Relaxed structures: MoSe2 on HfSeS

In the stack, the two sheets are strained by up to about 3% to share a cell.

The stack (Hf7Mo9S7Se25), relaxed in r2SCAN+rVV10:
48
Lattice="9.8423 0 0 4.9211 8.5237 0 0 0 23.74" pbc="T T F"
Se 2.11 0.405 7.013
Se 8.436 1.624 7.013
Se 4.921 2.841 7.012
Se 11.248 4.06 7.012
Se 7.734 5.277 7.012
Se 4.218 6.494 7.013
Se 10.545 7.712 7.012
Hf 0 0 8.607
Hf 6.327 1.217 8.607
Hf 2.812 2.436 8.607
Hf 9.139 3.654 8.607
Hf 5.624 4.871 8.607
Hf 11.951 6.088 8.608
Hf 8.437 7.306 8.608
S 4.22 0.809 9.982
S 10.546 2.029 9.972
S 7.031 3.252 9.98
S 3.514 4.463 9.982
S 9.844 5.683 9.984
S 6.326 6.899 9.979
S 12.651 8.118 9.977
Se 3.589 2.067 13.41
Se 6.872 2.06 13.412
Se 10.15 2.065 13.421
Se 5.233 4.906 13.408
Se 8.51 4.905 13.409
Se 11.79 4.906 13.408
Se 10.154 7.746 13.406
Se 13.437 7.745 13.416
Se 6.875 7.751 13.414
Mo 0.311 0.17 15.084
Mo 3.593 0.171 15.08
Mo 6.872 0.168 15.081
Mo 1.95 3.012 15.082
Mo 5.231 3.011 15.08
Mo 8.51 3.012 15.082
Mo 3.591 5.851 15.08
Mo 6.872 5.853 15.08
Mo 10.151 5.852 15.079
Se 5.231 4.905 16.75
Se 8.511 4.906 16.75
Se 11.792 4.906 16.75
Se 10.152 7.746 16.749
Se 3.591 2.064 16.75
Se 6.871 2.064 16.75
Se 10.152 2.064 16.752
Se 6.872 7.747 16.751
Se 13.433 7.746 16.751
